Relaxed point defects in ThMgN2 (R-3m)

Each is one defect in a periodic cell, named by the atoms that it adds and removes. Nearby atoms may have rearranged, and its site needn't be the most stable one. Unless it was free, the lattice is the bulk crystal's, which may come from another functional.

One N vacancy (Mg15N29Th15, net moment 1 μB), relaxed in r2SCAN:
59
Lattice="5.377 -7.2436 -5.3148 8.9616 1.0348 5.3148 -14.3386 -10.348 -5.3148" pbc="T T T"
N -7.168 -16.309 -9.302
Mg -8.769 -15.135 -7.983
Mg -5.516 -15.15 -7.983
N -7.119 -14.429 -6.628
N -3.737 -14.331 -6.604
N -5.498 -11.381 -6.634
N -1.906 -11.372 -6.566
Th -3.638 -10.212 -5.381
Th -1.879 -13.391 -5.253
Th -7.248 -10.357 -5.183
Th 0.028 -10.36 -5.234
Th -10.825 -10.312 -5.171
Th -5.391 -13.375 -5.108
Th 5.347 -7.235 -4.894
N -3.602 -12.097 -4.054
N 5.514 -9.523 -4.093
N 1.887 -9.362 -4.143
N 3.31 -6.226 -4.109
N -0.005 -12.397 -3.968
N 3.593 -12.337 -3.989
N -9.016 -9.328 -3.96
N -0.048 -6.27 -4.047
N -5.343 -9.266 -3.903
N -1.75 -9.26 -3.949
Mg -5.356 -5.378 -2.774
Mg 1.969 -11.344 -2.669
Mg -1.813 -11.061 -2.658
Mg 7.285 -8.816 -2.682
Mg 3.084 -8.466 -2.668
Mg -3.43 -8.238 -2.673
Mg 1.62 -5.67 -2.693
Mg -1.763 -5.4 -2.668
Mg 5.119 -11.263 -2.598
Mg -5.148 -10.896 -2.572
Mg -0.167 -8.256 -2.564
Mg -6.682 -8.21 -2.61
N 1.685 -7.355 -1.357
N 0.049 -4.362 -1.353
N -3.578 -4.109 -1.354
N -3.542 -10.314 -1.258
N 8.939 -7.405 -1.324
N -1.786 -7.252 -1.3
N 3.721 -4.258 -1.314
N -0.101 -10.272 -1.227
N -5.432 -7.166 -1.241
Th 10.78 -6.2 -0.339
Th 1.851 -3.215 -0.203
Th -1.704 -3.103 -0.196
Th 3.719 -6.319 -0.138
Th -3.605 -6.16 -0.098
Th 7.23 -6.234 -0.077
Th 5.375 -3.119 -0.028
Th 0.054 -6.233 0.158
N 2.076 -5.31 1.176
N 5.452 -5.216 1.313
N 3.542 -2.18 1.341
N 7.033 -2.091 1.322
Mg 5.158 -1.373 2.605
N 7.432 0.127 4.07
